Relaxed structures: Fm-3m NaI(100) on Pmn21 Cu3PSe4(010)

7 cells of NaI(100) on 3 of Cu3PSe4(010), with [013] along [101]; the film is strained by +4.0% and −1.7% in the plane and −0.2% along its normal. The learned potential PET-MAD placed the film on the substrate, for up to three pairs of terminations. DFT then relaxed up to 6 Å on each side of the interface, with the rest of the substrate held and the rest of the film rigid, and the same atoms of each slab alone.

The interface (72 Cu, 42 I, 42 Na, 24 P and 96 Se atoms), relaxed in r2SCAN+rVV10:
276
Lattice="6.3565 7.6379 0 -12.713 7.6379 0 0 0 57.6" pbc="T T F"
Se -0.661 2.011 7.098
Se -7.027 5.642 7.105
Se -0.671 5.642 7.105
Se -7.018 9.649 7.098
Se -0.661 9.649 7.098
Se -7.027 13.28 7.105
Cu -2.763 1.846 8.026
Se -4.042 3.816 7.998
Se 2.315 3.816 7.998
Cu -9.131 5.785 8.027
Cu -2.774 5.785 8.027
Cu 3.582 5.785 8.027
Cu -9.119 9.484 8.026
Cu -2.763 9.484 8.026
Se -4.042 11.454 7.998
P -6.31 3.826 8.233
P 0.046 3.826 8.233
P -6.31 11.464 8.233
Cu -6.596 7.645 8.39
Cu -0.239 7.645 8.39
Cu 6.118 7.645 8.39
Se -10.415 7.637 8.591
Se -4.058 7.637 8.591
Se 2.298 7.637 8.591
Cu -3.155 3.82 10.25
Cu -9.511 11.457 10.25
Cu -3.155 11.457 10.25
Se -0.749 3.821 10.37
Se -7.106 11.459 10.37
Se -0.749 11.459 10.37
P -9.52 7.639 10.649
P -3.164 7.638 10.649
P 3.193 7.638 10.649
Se -7.252 7.637 10.684
Se -0.895 7.637 10.684
Se 5.462 7.637 10.684
Cu 0.087 1.963 11.579
Cu -6.27 5.675 11.583
Cu 0.087 5.675 11.583
Cu -6.269 9.601 11.579
Cu 0.087 9.601 11.579
Cu -6.27 13.313 11.583
Se -3.9 5.781 11.672
Se 2.456 5.781 11.672
Se -10.257 9.495 11.672
Se -3.9 9.495 11.672
Se 2.456 9.495 11.672
Se -3.9 13.419 11.672
Se -0.722 1.962 13.83
Se -7.079 5.676 13.83
Se -0.722 5.676 13.83
Se -7.079 9.6 13.83
Se -0.722 9.6 13.83
Se -7.079 13.314 13.83
Cu -3.087 1.874 13.93
Cu -9.443 5.764 13.93
Cu -3.087 5.764 13.93
Cu 3.27 5.764 13.93
Cu -9.443 9.512 13.93
Cu -3.087 9.512 13.93
P -6.335 3.819 14.92
Se -4.069 3.819 14.875
P 0.021 3.819 14.92
Se 2.288 3.819 14.875
P -6.335 11.457 14.92
Se -4.069 11.457 14.875
Cu 0.001 0 15.054
Se -10.313 7.638 15.113
Cu -6.355 7.638 15.054
Se -3.957 7.638 15.113
Cu 0.001 7.638 15.054
Se 2.4 7.638 15.113
Se -0.778 3.819 17.028
Se -7.135 11.457 17.028
Se -0.778 11.457 17.028
Cu -3.177 3.819 17.087
Cu 3.18 3.819 17.087
Cu -3.177 11.457 17.087
P -9.513 7.638 17.221
P -3.157 7.638 17.221
P 3.2 7.638 17.221
Se -7.247 7.638 17.266
Se -0.891 7.638 17.266
Se 5.466 7.638 17.266
Cu 0.091 1.945 18.211
Cu -6.265 5.693 18.211
Cu 0.091 5.693 18.211
Cu -6.265 9.583 18.211
Cu 0.092 9.583 18.211
Cu -6.265 13.331 18.211
Se -3.9 5.781 18.311
Se 2.456 5.781 18.311
Se -10.257 9.495 18.311
Se -3.9 9.495 18.311
Se 2.456 9.495 18.311
Se -3.9 13.419 18.311
Se -0.722 1.962 20.469
Se -7.079 5.676 20.469
Se -0.722 5.676 20.469
Se -7.079 9.6 20.469
Se -0.722 9.6 20.469
Se -7.079 13.314 20.469
Cu -3.087 1.874 20.568
Cu -9.443 5.764 20.568
Cu -3.087 5.764 20.568
Cu 3.27 5.764 20.568
Cu -9.443 9.512 20.568
Cu -3.087 9.512 20.568
Se -4.069 3.819 21.514
Se 2.288 3.819 21.514
Se -4.069 11.457 21.514
P -6.335 3.819 21.559
P 0.021 3.819 21.559
P -6.335 11.457 21.559
Cu 0.001 0 21.693
Cu -6.355 7.638 21.693
Cu 0.001 7.638 21.693
Se -10.313 7.638 21.752
Se -3.957 7.638 21.752
Se 2.4 7.638 21.752
Cu -3.177 3.819 23.726
Se -0.778 3.819 23.667
Cu 3.18 3.819 23.726
Se -7.135 11.457 23.667
Cu -3.177 11.457 23.726
Se -0.778 11.457 23.667
P -9.513 7.638 23.86
Se -7.247 7.638 23.905
P -3.157 7.638 23.86
Se -0.891 7.638 23.905
P 3.2 7.638 23.86
Se 5.466 7.638 23.905
Cu 0.091 1.945 24.85
Cu -6.265 5.693 24.85
Cu 0.091 5.693 24.85
Se -3.9 5.781 24.95
Se 2.456 5.781 24.95
Se -10.257 9.495 24.95
Se -3.9 9.495 24.95
Se 2.456 9.495 24.95
Cu -6.265 9.583 24.85
Cu 0.092 9.583 24.85
Cu -6.265 13.331 24.85
Se -3.9 13.419 24.95
Se -0.7 1.908 27.134
Se -7.084 5.685 27.084
Se -0.687 5.721 27.125
Se -7.084 9.587 27.086
Se -0.674 9.567 27.147
Cu -3.069 1.872 27.203
Cu -9.444 5.77 27.197
Cu -3.043 5.762 27.183
Cu 3.296 5.765 27.2
Cu -9.44 9.521 27.194
Cu -3.031 9.498 27.183
Se -7.05 13.35 27.156
Se -4.047 3.834 28.115
P 0.023 3.814 28.142
Se 2.299 3.821 28.129
Se -4.064 11.437 28.063
P -6.316 3.845 28.174
P -6.331 11.432 28.174
Se -10.304 7.644 28.344
Cu -6.325 7.634 28.31
Se -3.935 7.635 28.319
Se 2.435 7.635 28.385
Cu -12.694 7.631 28.604
Cu 0.043 7.642 28.56
Se -0.838 3.807 30.231
Se -7.183 11.406 30.271
Cu -3.184 11.433 30.27
Se -0.79 11.541 30.27
Cu 3.111 3.784 30.381
Cu -3.275 3.865 30.37
P -9.445 7.597 30.433
Se -7.186 7.632 30.529
P 3.175 7.635 30.531
P -3.217 7.672 30.452
Cu 0.406 1.921 30.802
Cu 0.342 5.73 30.78
Se -0.93 7.654 30.758
Se 5.447 7.651 30.848
Cu 0.334 9.587 30.81
Cu -6.017 13.354 30.773
Cu -6.2 5.724 31.524
Se -3.888 9.508 31.522
Cu -6.231 9.579 31.459
Se -3.828 13.4 31.495
Se 2.486 5.769 31.615
Se -3.851 5.857 31.619
Se -10.154 9.394 31.612
Se 2.493 9.512 31.598
I -7.114 5.381 34.063
I -6.631 9.937 34.128
Na -4.37 7.044 34.426
Na -9.374 8.262 34.405
Na -3.657 11.456 34.484
I 1.597 3.412 34.608
Na 0.983 10.284 34.647
Na -8.392 12.655 34.583
Na -0.998 1.578 34.681
I -2.676 4.259 34.678
Na -0.075 6.098 34.659
I -1.76 8.771 34.681
I -5.635 14.175 34.688
I 2.665 7.645 34.925
I -9.1 8.165 37.634
Na -7.314 5.472 37.728
I -4.649 7.144 37.656
Na -6.422 9.836 37.721
I -3.688 11.476 37.675
Na 1.734 3.301 37.763
Na -2.771 4.361 37.786
Na -1.86 8.731 37.781
I 0.821 10.449 37.818
I -8.222 12.482 37.794
Na -5.533 14.199 37.786
I -0.94 1.638 37.859
I -0.085 6.019 37.851
Na 2.664 7.646 37.909
Na -0.971 1.65 40.966
I 1.753 3.286 40.966
I -2.788 4.378 40.966
I -7.328 5.469 40.966
Na -0.063 6.014 40.966
Na -4.604 7.105 40.966
I 2.661 7.651 40.966
Na -9.144 8.197 40.966
I -1.88 8.742 40.966
I -6.42 9.833 40.966
Na 0.845 10.379 40.966
Na -3.696 11.47 40.966
Na -8.236 12.561 40.966
I -5.512 14.198 40.966
I -0.971 1.65 44.15
Na 1.753 3.286 44.15
Na -2.788 4.378 44.15
Na -7.328 5.469 44.15
I -0.063 6.014 44.15
I -4.604 7.105 44.15
Na 2.661 7.651 44.15
I -9.144 8.197 44.15
Na -1.88 8.742 44.15
Na -6.42 9.833 44.15
I 0.845 10.379 44.15
I -3.696 11.47 44.15
I -8.236 12.561 44.15
Na -5.512 14.198 44.15
I 1.755 3.29 47.295
I -2.785 4.382 47.295
I -7.326 5.473 47.295
I 2.663 7.655 47.295
I -1.877 8.746 47.295
I -6.418 9.837 47.295
I -5.51 14.202 47.295
Na -0.96 1.657 47.359
Na -0.052 6.021 47.359
Na -4.593 7.112 47.359
Na -9.133 8.204 47.359
Na 0.856 10.386 47.359
Na -3.684 11.477 47.359
Na -8.225 12.568 47.359
Na 1.759 3.29 50.386
Na -2.782 4.381 50.386
Na -7.322 5.472 50.386
Na 2.667 7.655 50.386
Na -1.873 8.746 50.386
Na -6.414 9.837 50.386
Na -5.506 14.201 50.386
I -0.966 1.652 50.556
I -0.058 6.017 50.556
I -4.598 7.108 50.556
I -9.138 8.199 50.556
I 0.851 10.381 50.556
I -3.69 11.472 50.556
I -8.23 12.564 50.556

The strained slab of Fm-3m NaI(100) alone (42 I and 42 Na atoms), relaxed in r2SCAN+rVV10:
84
Lattice="6.3565 7.6379 0 -12.713 7.6379 0 0 0 30.24" pbc="T T F"
I 1.754 3.298 7.133
I -2.788 4.379 7.13
I -7.329 5.476 7.134
I 2.661 7.656 7.134
I -1.875 8.739 7.123
I -6.419 9.835 7.129
I -5.516 14.211 7.124
Na -0.966 1.649 7.298
Na -0.067 6.016 7.3
Na -4.604 7.094 7.303
Na -9.143 8.21 7.303
Na 0.844 10.378 7.297
Na -3.692 11.469 7.297
Na -8.231 12.566 7.297
Na 1.75 3.293 10.317
Na -2.788 4.377 10.316
Na -7.328 5.472 10.314
Na 2.66 7.651 10.317
Na -1.879 8.745 10.314
Na -6.424 9.835 10.312
Na -5.516 14.203 10.311
I -0.973 1.655 10.385
I -0.069 6.023 10.385
I -4.602 7.113 10.385
I -9.152 8.202 10.384
I 0.841 10.387 10.382
I -3.699 11.477 10.381
I -8.239 12.566 10.382
Na -0.977 1.652 13.527
I 1.747 3.289 13.527
I -2.793 4.38 13.527
I -7.333 5.471 13.527
Na -0.069 6.017 13.527
Na -4.609 7.108 13.527
I 2.655 7.654 13.527
Na -9.15 8.199 13.527
I -1.885 8.745 13.527
I -6.425 9.836 13.527
Na 0.839 10.381 13.527
Na -3.701 11.473 13.527
Na -8.241 12.564 13.527
I -5.517 14.2 13.527
I -0.977 1.652 16.711
Na 1.747 3.289 16.711
Na -2.793 4.38 16.711
Na -7.333 5.471 16.711
I -0.069 6.017 16.711
I -4.609 7.108 16.711
Na 2.655 7.654 16.711
I -9.15 8.199 16.711
Na -1.885 8.745 16.711
Na -6.425 9.836 16.711
I 0.839 10.381 16.711
I -3.701 11.473 16.711
I -8.241 12.564 16.711
Na -5.517 14.2 16.711
Na -0.966 1.659 19.92
I 1.75 3.293 19.856
I -2.791 4.384 19.856
I -7.331 5.475 19.856
Na -0.058 6.024 19.92
Na -4.598 7.115 19.92
I 2.658 7.658 19.856
Na -9.138 8.206 19.92
I -1.883 8.749 19.856
I -6.423 9.84 19.856
Na 0.851 10.388 19.92
Na -3.69 11.479 19.92
Na -8.23 12.571 19.92
I -5.515 14.204 19.856
Na 1.754 3.293 22.947
Na -2.787 4.384 22.947
Na -7.327 5.475 22.947
Na 2.662 7.657 22.947
Na -1.879 8.748 22.947
Na -6.419 9.839 22.947
Na -5.511 14.204 22.947
I -0.971 1.655 23.117
I -0.063 6.019 23.117
I -4.603 7.111 23.117
I -9.144 8.202 23.117
I 0.845 10.384 23.117
I -3.695 11.475 23.117
I -8.236 12.566 23.117
